Relaxed structures from a DFT study of these cases:
- tetrakis(dimethylamido)titanium adsorbed on a full inhibitor layer of acetic acid (bound by AcOH + OH* → C2H3O2* + H2O; 3.4 per nm²) on amorphous SiO2 with 4.1 OH per nm²
- the reaction [C2H3O2]* + Ti(NMe2)4 → NMe2* + [C2H3O2]Ti(NMe2)3 (Ti(NMe2)4 = tetrakis(dimethylamido)titanium) at a full inhibitor layer of acetic acid (bound by AcOH + OH* → C2H3O2* + H2O; 3.4 per nm²) on amorphous SiO2 with 4.1 OH per nm²
- the reaction O-H* + Ti(NMe2)4 → O-Ti(NMe2)3* + HNMe2 (Ti(NMe2)4 = tetrakis(dimethylamido)titanium) at a full inhibitor layer of acetic acid (bound by AcOH + OH* → C2H3O2* + H2O; 3.4 per nm²) on amorphous SiO2 with 4.1 OH per nm²
- tetrakis(dimethylamido)titanium adsorbed on a full inhibitor layer of acetic acid (bound by AcOH + OH* → C2H3O2* + H2O; 3.4 per nm²), less one molecule per cell, on amorphous SiO2 with 4.1 OH per nm²
- the reaction O-H* + Ti(NMe2)4 → O-Ti(NMe2)3* + HNMe2 (Ti(NMe2)4 = tetrakis(dimethylamido)titanium) at a full inhibitor layer of acetic acid (bound by AcOH + OH* → C2H3O2* + H2O; 3.4 per nm²), less one molecule per cell, on amorphous SiO2 with 4.1 OH per nm²
- the reaction [C2H3O2]* + Ti(NMe2)4 → NMe2* + [C2H3O2]Ti(NMe2)3 (Ti(NMe2)4 = tetrakis(dimethylamido)titanium) at a full inhibitor layer of acetic acid (bound by AcOH + OH* → C2H3O2* + H2O; 3.4 per nm²), less one molecule per cell, on amorphous SiO2 with 4.1 OH per nm²

They can include metastable forms and reference structures, such as a clean host or a free molecule. Learned potentials proposed many of the starting structures, and made any amorphous part.

A slab (C14H37N3O64Si29Ti), relaxed in r2SCAN+rVV10 with the first 34 atoms held:
148
Lattice="12.0481 0 0 -0.1842 12.0409 0 0 0 30" pbc="T T F"
H 6.495 8.504 6
H 1.397 2.37 6.221
H 5.891 4.253 6.189
H 11.44 11.547 6.235
O 0.269 11.591 6.618
O 0.771 2.226 6.933
O 8.161 3.645 7.092
H 10.633 4.226 7.212
Si 6.606 3.958 7.436
Si 6.571 8.685 7.449
Si 0.771 0.764 7.654
O 7.192 10.182 7.744
H 2.94 4.14 7.884
Si 9.444 3.98 8.027
O 5.941 2.668 8.148
O 7.549 7.546 8.092
O 5.076 8.57 8.086
O 2.237 0.405 8.21
O 6.488 5.182 8.481
O 9.145 0.083 8.704
O 11.695 0.874 8.784
O 9.067 5.368 8.81
O 3.884 10.753 8.875
O 9.703 2.679 8.951
Si 7.654 6.183 8.968
Si 7.948 10.878 9.001
Si 3.326 0.06 9.346
Si 10.2 1.178 9.301
Si 4.285 9.267 9.312
O 8.806 9.659 9.647
O 2.968 8.441 9.835
O 6.863 11.426 10.101
O 5.329 9.28 10.562
O 2.308 11.819 10.685
Si 3.016 4.298 9.323
O 3.064 5.895 9.44
O 4.474 1.156 9.658
Si 5.356 2.511 9.657
O 4.37 3.732 9.996
O 1.787 3.625 10.137
O 7.31 6.455 10.522
Si 2.87 7.015 10.552
O 6.535 2.63 10.768
O 10.318 1.09 10.905
O 1.41 6.775 11.216
Si 9.183 9.484 11.228
O 11.712 3.266 11.52
O 10.644 10.046 11.547
Si 1.276 3.314 11.645
O 4.133 7.034 11.585
O 9.006 7.964 11.742
Si 7.087 11.479 11.714
O 9.026 3.17 11.758
Si 10.439 2.356 11.926
Si 4.972 8.403 11.919
Si 7.589 2.449 11.978
Si 7.67 7.075 11.963
Si 1.978 0.288 12.125
O 7.893 0.868 12.087
O 8.143 10.347 12.1
O 1.954 1.926 12.18
O 0.292 11.832 12.35
O 6.402 7.943 12.526
O 1.669 4.578 12.624
Si 1.148 6.124 12.674
O 5.84 11.261 12.731
O 3.991 9.242 12.89
Si 11.369 10.659 12.859
O 7.975 5.918 13.042
O 11.655 6.182 13.203
O 2.709 11.593 13.248
O 10.726 1.848 13.409
O 0.185 9.389 13.39
O 7.031 2.844 13.454
O 1.894 7.181 13.673
Si 3.328 10.27 13.958
O 10.363 11.32 13.952
H 5.579 4.701 14.081
H 5.161 6.401 14.211
Si 1.109 8.466 14.337
Si 5.866 11.361 14.37
Si 8.511 5.655 14.539
Si 10.317 0.803 14.583
O 9.128 4.174 14.648
O 6.133 0.852 14.803
O 8.722 1.109 14.844
H 3.234 1.757 14.806
Si 7.339 1.922 14.773
H 1.496 2.122 14.805
C 5.187 5.46 14.763
Si 11.282 6.455 14.769
O 9.704 6.711 14.917
O 2.263 9.452 14.877
O 7.103 10.419 14.912
O 4.492 10.762 14.95
H 4.185 5.191 15.085
C 2.428 2.251 15.365
H 2.643 3.332 15.383
O 0.064 7.732 15.361
O 11.81 5.094 15.525
H 9.254 3.837 15.57
O 7.375 5.953 15.675
H 9.185 9.201 15.805
O 11.151 1.03 15.897
C 6.078 5.602 15.952
O 7.068 2.816 16.126
C 7.488 10.409 16.224
H 7.788 8.324 16.395
C 8.364 9.243 16.522
N 2.3 1.718 16.703
C 11.69 4.559 16.753
H 11.504 9.606 16.771
O -0.014 3.417 16.921
H 4.335 1.293 17.037
O 7.129 11.253 17.004
O 5.744 5.479 17.096
H 10.5 11.022 17.137
Ti 0.549 1.175 17.186
C 7.823 2.989 17.229
O 8.979 3.354 17.156
H 1.841 9.695 17.426
C 11.388 10.469 17.441
N 0.503 11.323 17.415
C 3.507 1.868 17.478
H 3.828 2.921 17.512
H 10.152 5.808 17.529
H 8.739 9.306 17.539
C 11.15 5.464 17.811
H 2.564 11.265 17.792
H 11.79 6.345 17.896
C 1.673 10.654 17.934
H 11.205 10.059 18.449
H 3.348 1.519 18.499
H 6.742 1.681 18.472
C 7.086 2.717 18.488
H 6.206 3.361 18.517
H 11.094 4.939 18.759
H 1.358 3.441 18.907
H 1.567 10.439 19.01
N 0.5 1.528 19.09
H 7.725 2.898 19.347
C 0.898 2.799 19.656
H 11.603 11.723 19.734
C 0.029 0.651 20.136
H 0.048 3.339 20.104
H 1.631 2.644 20.462
H 11.206 1.077 20.656
H 0.804 0.488 20.901

A slab (C8H20O64Si29), relaxed in r2SCAN+rVV10 with the first 34 atoms held:
121
Lattice="12.0481 0 0 -0.1842 12.0409 0 0 0 27.5" pbc="T T F"
H 6.495 8.504 6
H 1.397 2.37 6.221
H 5.891 4.253 6.189
H 11.44 11.547 6.235
O 0.269 11.591 6.618
O 0.771 2.226 6.933
O 8.161 3.645 7.092
H 10.633 4.226 7.212
Si 6.606 3.958 7.436
Si 6.571 8.685 7.449
Si 0.771 0.764 7.654
O 7.192 10.182 7.743
H 2.94 4.14 7.884
Si 9.444 3.98 8.027
O 5.941 2.668 8.148
O 7.549 7.546 8.092
O 5.076 8.57 8.086
O 2.237 0.405 8.21
O 6.488 5.182 8.481
O 9.145 0.083 8.704
O 11.695 0.874 8.784
O 9.067 5.368 8.81
O 3.884 10.753 8.875
O 9.703 2.679 8.951
Si 7.654 6.183 8.968
Si 7.948 10.878 9
Si 3.326 0.06 9.347
Si 10.2 1.178 9.301
Si 4.285 9.267 9.312
O 8.806 9.659 9.647
O 2.968 8.441 9.835
O 6.863 11.426 10.101
O 5.329 9.28 10.562
O 2.308 11.819 10.685
Si 3.005 4.297 9.329
O 2.998 5.89 9.482
O 4.476 1.164 9.666
Si 5.359 2.522 9.661
O 4.376 3.748 9.989
O 1.796 3.566 10.127
O 7.31 6.466 10.52
Si 2.839 7.026 10.591
O 6.553 2.671 10.771
O 10.332 1.082 10.904
Si 9.21 9.487 11.215
O 1.409 6.783 11.317
O 10.695 10.014 11.482
O 11.752 3.25 11.57
O 4.133 7.045 11.589
Si 1.327 3.306 11.66
O 9.013 7.975 11.732
Si 7.105 11.478 11.714
Si 10.494 2.317 11.938
O 9.074 3.163 11.856
Si 4.962 8.416 11.923
O 7.912 0.879 12.027
Si 7.597 2.449 11.985
Si 7.661 7.11 11.953
Si 2.012 0.289 12.136
O 8.199 10.378 12.094
O 1.987 1.919 12.211
O 0.326 11.818 12.343
O 6.405 7.987 12.518
O 1.761 4.566 12.601
Si 1.224 6.097 12.795
Si 11.435 10.599 12.796
O 5.887 11.277 12.763
O 3.987 9.266 12.884
O 7.949 5.974 13.05
O 0.252 9.346 13.329
O 2.752 11.621 13.262
O 10.759 1.789 13.427
O 11.757 6.056 13.404
O 7.071 2.834 13.475
H 9.264 3.887 13.657
O 1.971 7.22 13.715
O 10.397 11.231 13.882
Si 3.353 10.288 13.974
H 5.263 6.32 14.058
H 5.63 4.612 14.195
Si 1.155 8.48 14.361
Si 5.9 11.37 14.409
Si 10.259 0.672 14.495
Si 8.546 5.73 14.532
O 9.212 4.254 14.551
O 8.68 0.992 14.697
C 5.239 5.47 14.743
O 6.119 0.87 14.849
Si 7.356 1.899 14.8
Si 11.302 6.494 14.918
O 9.718 6.799 14.895
O 2.266 9.516 14.899
O 7.158 10.45 14.94
O 4.533 10.744 14.961
H 4.216 5.289 15.062
O 1.597 4.939 15.445
O 0.092 7.81 15.394
O 7.436 5.926 15.701
H 9.43 9.532 15.73
O 11 0.797 15.915
C 6.087 5.774 15.932
O 11.52 5.297 16.039
O 7.26 2.821 16.149
C 0.663 4.662 16.161
C 7.619 10.528 16.231
H 10.486 1.349 16.533
H 8.211 8.513 16.47
C 8.665 9.506 16.506
H 0.365 2.666 16.726
O 7.192 11.343 17.005
O 5.687 5.916 17.051
O 9.208 2.444 17.226
C 8.079 2.868 17.237
C 0.664 3.602 17.206
H 9.1 9.677 17.486
H 1.671 3.477 17.594
H -0.05 3.817 17.997
H 7.146 4.536 18.156
C 7.417 3.507 18.403
H 6.483 2.985 18.617
H 8.078 3.478 19.263

A slab (C8H20O64Si29), relaxed in r2SCAN+rVV10 with the first 34 atoms held:
121
Lattice="12.0481 0 0 -0.1842 12.0409 0 0 0 27.5" pbc="T T F"
H 6.495 8.504 6
H 1.397 2.37 6.221
H 5.891 4.253 6.189
H 11.44 11.547 6.235
O 0.269 11.591 6.618
O 0.771 2.226 6.933
O 8.161 3.645 7.092
H 10.633 4.226 7.212
Si 6.606 3.958 7.436
Si 6.571 8.685 7.449
Si 0.771 0.764 7.654
O 7.192 10.182 7.743
H 2.94 4.14 7.884
Si 9.444 3.98 8.027
O 5.941 2.668 8.148
O 7.549 7.546 8.092
O 5.076 8.57 8.086
O 2.237 0.405 8.21
O 6.488 5.182 8.481
O 9.145 0.083 8.704
O 11.695 0.874 8.784
O 9.067 5.368 8.81
O 3.884 10.753 8.875
O 9.703 2.679 8.951
Si 7.654 6.183 8.968
Si 7.948 10.878 9
Si 3.326 0.06 9.347
Si 10.2 1.178 9.301
Si 4.285 9.267 9.312
O 8.806 9.659 9.647
O 2.968 8.441 9.835
O 6.863 11.426 10.101
O 5.329 9.28 10.562
O 2.308 11.819 10.685
Si 3.002 4.299 9.327
O 3.006 5.893 9.468
O 4.471 1.165 9.663
Si 5.352 2.522 9.655
O 4.37 3.749 9.988
O 1.793 3.581 10.134
O 7.313 6.464 10.517
Si 2.847 7.024 10.581
O 6.539 2.663 10.758
O 10.339 1.101 10.906
Si 9.202 9.493 11.218
O 1.409 6.777 11.295
O 10.685 10.026 11.497
O 11.744 3.278 11.568
O 4.133 7.038 11.586
Si 1.314 3.311 11.662
O 9.015 7.98 11.737
Si 7.102 11.494 11.713
O 9.048 3.183 11.756
Si 10.459 2.369 11.923
Si 4.975 8.403 11.926
Si 7.599 2.477 11.962
Si 7.679 7.09 11.951
Si 2.009 0.288 12.136
O 7.895 0.896 12.057
O 8.192 10.388 12.093
O 1.974 1.92 12.212
O 0.325 11.817 12.359
O 6.413 7.95 12.52
O 1.756 4.569 12.615
O 5.873 11.274 12.747
Si 1.218 6.103 12.77
Si 11.413 10.618 12.812
O 4.002 9.253 12.892
O 8.002 5.929 13.016
O 2.751 11.608 13.254
O 10.732 1.825 13.41
O 7.048 2.883 13.441
O 11.755 6.061 13.386
O 0.207 9.357 13.372
O 1.954 7.228 13.698
H 5.407 5.258 13.811
O 10.373 11.269 13.89
Si 3.361 10.28 13.971
Si 1.144 8.482 14.363
Si 5.889 11.388 14.39
Si 10.242 0.72 14.479
Si 8.55 5.691 14.512
O 9.198 4.215 14.587
O 8.677 1.061 14.746
Si 7.328 1.94 14.742
H 4.108 6.104 14.708
O 6.106 0.898 14.801
C 5.062 5.591 14.792
Si 11.298 6.488 14.896
O 9.713 6.773 14.893
O 2.264 9.511 14.894
O 7.168 10.504 14.924
O 4.527 10.766 14.96
H 9.567 3.915 15.434
H 4.948 4.691 15.402
C 6.083 6.482 15.415
O 0.098 7.782 15.405
O 1.634 4.994 15.557
O 7.321 5.873 15.566
H 9.418 9.561 15.687
O 5.909 7.595 15.816
O 11.022 0.849 15.889
O 11.5 5.249 15.989
O 7.172 2.823 16.13
C 0.66 4.663 16.188
C 7.617 10.561 16.213
H 8.19 8.557 16.441
H 10.582 1.444 16.51
C 8.665 9.539 16.475
H 0.709 2.624 16.703
O 9.226 2.926 17.036
O 7.184 11.363 17.002
C 8.016 3.004 17.15
C 0.63 3.584 17.22
H 9.116 9.707 17.449
H 11.759 3.601 17.799
H 1.504 3.681 17.863
H 6.71 4.242 18.256
C 7.309 3.344 18.416
H 6.622 2.535 18.667
H 8.024 3.504 19.217

A slab (C16H44N4O64Si29Ti), relaxed in r2SCAN+rVV10 with the first 34 atoms held:
158
Lattice="12.0481 0 0 -0.1842 12.0409 0 0 0 30" pbc="T T F"
H 6.495 8.504 6
H 1.397 2.37 6.221
H 5.891 4.253 6.189
H 11.44 11.547 6.236
O 0.269 11.591 6.618
O 0.771 2.226 6.933
O 8.161 3.645 7.092
H 10.633 4.226 7.212
Si 6.606 3.958 7.436
Si 6.571 8.685 7.449
Si 0.771 0.764 7.654
O 7.192 10.182 7.744
H 2.94 4.14 7.884
Si 9.444 3.98 8.027
O 5.941 2.668 8.148
O 7.549 7.546 8.092
O 5.076 8.57 8.086
O 2.237 0.405 8.21
O 6.488 5.182 8.481
O 9.145 0.083 8.704
O 11.695 0.874 8.784
O 9.067 5.368 8.81
O 3.884 10.753 8.875
O 9.703 2.679 8.951
Si 7.654 6.183 8.968
Si 7.948 10.878 9.001
Si 3.326 0.06 9.346
Si 10.2 1.178 9.301
Si 4.285 9.267 9.312
O 8.806 9.659 9.647
O 2.968 8.441 9.835
O 6.863 11.426 10.101
O 5.329 9.28 10.562
O 2.308 11.819 10.685
Si 3.003 4.303 9.334
O 3.004 5.897 9.482
O 4.477 1.164 9.667
Si 5.361 2.522 9.665
O 4.372 3.746 9.989
O 1.791 3.603 10.156
O 7.315 6.468 10.522
Si 2.847 7.029 10.596
O 6.545 2.673 10.789
O 10.322 1.07 10.902
Si 9.225 9.484 11.206
O 1.418 6.794 11.325
O 10.716 10.013 11.43
O 11.747 3.23 11.589
O 4.14 7.043 11.592
Si 1.318 3.318 11.684
O 9.021 7.975 11.73
Si 7.111 11.461 11.713
Si 10.488 2.293 11.948
O 9.073 3.146 11.861
Si 4.965 8.419 11.924
O 7.892 0.868 12.041
Si 7.593 2.44 12.001
Si 7.668 7.114 11.956
Si 2.018 0.304 12.133
O 8.226 10.383 12.09
O 2.006 1.937 12.218
O 0.324 11.85 12.319
O 6.41 7.995 12.517
O 1.717 4.575 12.653
Si 11.47 10.589 12.738
Si 1.175 6.117 12.792
O 5.898 11.216 12.758
O 3.97 9.259 12.876
O 7.948 5.979 13.058
O 0.349 9.352 13.195
O 2.76 11.638 13.258
O 10.749 1.744 13.427
O 11.706 6.102 13.373
O 7.1 2.814 13.508
H 9.273 3.884 13.646
O 1.932 7.178 13.779
O 10.424 11.169 13.844
H 5.653 4.71 14.01
Si 3.342 10.292 13.963
H 5.344 6.429 14.163
Si 1.131 8.503 14.336
Si 5.91 11.32 14.402
Si 10.286 0.6 14.486
O 9.238 4.258 14.537
Si 8.578 5.733 14.528
O 8.707 0.912 14.703
H 11.926 3.751 14.655
C 5.285 5.478 14.694
O 6.146 0.823 14.818
Si 7.394 1.843 14.808
Si 11.322 6.514 14.941
O 9.711 6.816 14.908
O 2.244 9.536 14.882
H 3.083 2.466 15.003
H 4.261 5.266 14.988
O 7.152 10.39 14.955
O 4.528 10.725 14.955
O -0.018 7.953 15.329
C -0.056 3.94 15.726
O 7.451 5.867 15.71
H 9.454 9.547 15.768
O 11.075 0.669 15.88
C 6.155 5.537 15.902
C 3.24 2.127 16.028
N 11.902 5.363 16.007
H 4.018 1.369 16.072
H 0.904 3.57 16.087
O 7.325 2.704 16.188
H 11.181 3.393 16.212
C 7.609 10.497 16.244
H 2.303 1.681 16.376
H 2.87 6.675 16.379
H 10.652 1.255 16.529
H 4.016 8.038 16.477
H 8.26 8.5 16.501
C 8.681 9.507 16.537
O 3.088 4.43 16.719
C 3.577 3.284 16.92
O 5.786 5.351 17.037
C 3.238 7.473 17.022
O 7.16 11.312 17.006
O 9.284 2.306 17.226
H 2.416 8.182 17.201
C 8.102 2.527 17.308
C 0.013 5.661 17.426
H 9.102 9.699 17.519
H -0.006 6.738 17.601
H 0.975 5.276 17.776
O 4.355 3.113 17.913
H 11.263 5.197 18.02
N 3.744 6.952 18.267
H 6.557 1.876 18.57
C 7.33 2.646 18.564
H 6.794 3.596 18.604
Ti 4.134 5.101 18.618
H 4.918 8.662 18.695
H 6.755 6.575 18.815
C 4.135 8.033 19.148
H 7.998 2.534 19.413
H 3.281 8.695 19.355
H 3.119 2.535 19.797
H 1.393 2.942 19.842
N 2.699 4.598 19.783
H 7.664 5.423 19.808
C 6.754 6.044 19.765
N 5.553 5.251 19.926
H 1.97 6.543 20.075
H 4.505 7.647 20.097
C 2.393 3.242 20.192
H 0.752 5.264 20.257
C 1.804 5.53 20.437
H 6.84 6.785 20.574
C 5.551 4.617 21.227
H 2.382 3.154 21.289
H 4.659 4.009 21.364
H 6.432 3.968 21.354
H 1.952 5.517 21.528
H 5.588 5.362 22.036

A slab (C8H23NO62Si29), relaxed in r2SCAN+rVV10 with the first 34 atoms held:
123
Lattice="12.0481 0 0 -0.1842 12.0409 0 0 0 30" pbc="T T F"
H 6.495 8.504 6
H 1.397 2.37 6.221
H 5.891 4.253 6.189
H 11.44 11.547 6.235
O 0.269 11.591 6.618
O 0.771 2.226 6.933
O 8.161 3.645 7.092
H 10.633 4.226 7.212
Si 6.606 3.958 7.436
Si 6.571 8.685 7.449
Si 0.771 0.764 7.654
O 7.192 10.182 7.744
H 2.94 4.14 7.884
Si 9.444 3.98 8.027
O 5.941 2.668 8.148
O 7.549 7.546 8.092
O 5.076 8.57 8.086
O 2.237 0.405 8.21
O 6.488 5.182 8.481
O 9.145 0.083 8.704
O 11.695 0.874 8.784
O 9.067 5.368 8.81
O 3.884 10.753 8.875
O 9.703 2.679 8.951
Si 7.654 6.183 8.968
Si 7.948 10.878 9.001
Si 3.326 0.06 9.346
Si 10.2 1.178 9.301
Si 4.285 9.267 9.312
O 8.806 9.659 9.647
O 2.968 8.441 9.835
O 6.863 11.426 10.101
O 5.329 9.28 10.562
O 2.308 11.819 10.685
Si 3.003 4.3 9.333
O 3.005 5.894 9.479
O 4.477 1.163 9.666
Si 5.36 2.521 9.662
O 4.372 3.745 9.99
O 1.792 3.597 10.153
O 7.318 6.462 10.523
Si 2.848 7.027 10.59
O 6.551 2.672 10.775
O 10.326 1.074 10.902
Si 9.217 9.485 11.21
O 1.414 6.795 11.312
O 10.706 10.014 11.45
O 11.751 3.23 11.595
O 4.138 7.041 11.59
Si 1.324 3.311 11.682
O 9.02 7.974 11.731
Si 7.107 11.469 11.713
Si 10.487 2.297 11.949
O 9.075 3.153 11.861
Si 4.967 8.415 11.923
O 7.904 0.873 12.032
Si 7.596 2.443 11.989
Si 7.671 7.106 11.959
Si 2.013 0.296 12.135
O 8.21 10.379 12.092
O 2.006 1.93 12.218
O 0.315 11.852 12.321
O 6.41 7.985 12.516
O 1.725 4.575 12.644
Si 1.176 6.114 12.775
Si 11.456 10.6 12.756
O 5.888 11.251 12.758
O 3.978 9.256 12.879
O 7.96 5.977 13.062
O 0.336 9.369 13.232
O 2.741 11.614 13.261
O 10.741 1.754 13.434
O 11.708 6.089 13.361
O 7.078 2.824 13.484
H 9.263 3.874 13.678
O 1.928 7.175 13.765
O 10.407 11.191 13.855
Si 3.344 10.28 13.97
H 5.656 4.644 14.144
H 5.31 6.36 14.064
Si 1.134 8.496 14.343
Si 5.897 11.348 14.404
Si 10.254 0.62 14.493
Si 8.567 5.734 14.545
H 11.942 3.73 14.623
O 9.215 4.249 14.569
O 8.677 0.953 14.7
C 5.27 5.488 14.717
O 6.115 0.851 14.834
Si 7.359 1.872 14.798
Si 11.336 6.492 14.931
O 9.731 6.792 14.919
O 2.265 9.504 14.898
O 7.151 10.427 14.941
H 4.243 5.307 15.02
O 4.526 10.73 14.956
O 0 7.922 15.339
C 0.001 3.914 15.689
O 7.448 5.915 15.715
H 9.428 9.524 15.738
O 11.005 0.693 15.908
C 6.106 5.739 15.93
H 0.978 3.536 16.01
N 11.943 5.332 15.983
O 7.256 2.785 16.151
H 11.272 3.345 16.204
C 7.608 10.512 16.233
H 8.219 8.504 16.487
C 8.663 9.501 16.514
H 10.542 1.255 16.551
O 5.688 5.825 17.048
O 7.171 11.326 17.003
O 9.186 2.38 17.247
C 8.052 2.789 17.258
C 0.055 5.626 17.4
H 9.098 9.686 17.492
H -0.035 6.696 17.587
H 1.045 5.306 17.741
H 11.35 5.101 18.001
H 7.048 4.388 18.222
C 7.353 3.362 18.438
H 6.437 2.797 18.617
H 8 3.322 19.308

A molecule (C8H21N3O2Ti), relaxed in r2SCAN+rVV10:
35
C8H21N3O2Ti
C -2.709 -1.418 -2.801
C -1.735 -0.947 -1.768
O -1.633 0.298 -1.515
O -1.005 -1.753 -1.129
H -3.714 -1.106 -2.515
H -2.668 -2.498 -2.91
H -2.484 -0.933 -3.752
Ti -0.113 -0.049 -0.075
C -0.094 2.396 1.707
N -0.132 1.805 0.39
C -0.294 2.815 -0.636
H -1.011 2.966 1.921
H 0.024 1.625 2.467
H 0.746 3.101 1.8
H -0.298 2.367 -1.63
H 0.523 3.55 -0.593
H -1.237 3.368 -0.515
C -1.586 -0.878 2.062
N -0.211 -0.872 1.615
C 0.684 -1.623 2.451
H -2.219 -0.306 1.368
H -1.697 -0.409 3.05
H -1.997 -1.896 2.117
H 1.693 -1.591 2.04
H 0.717 -1.213 3.471
H 0.374 -2.675 2.533
C 2.106 -1.605 -1.078
N 1.651 -0.271 -0.729
C 2.689 0.715 -0.918
H 1.325 -2.344 -0.899
H 2.39 -1.667 -2.138
H 2.989 -1.882 -0.485
H 2.329 1.703 -0.638
H 3.572 0.482 -0.304
H 3.024 0.746 -1.965
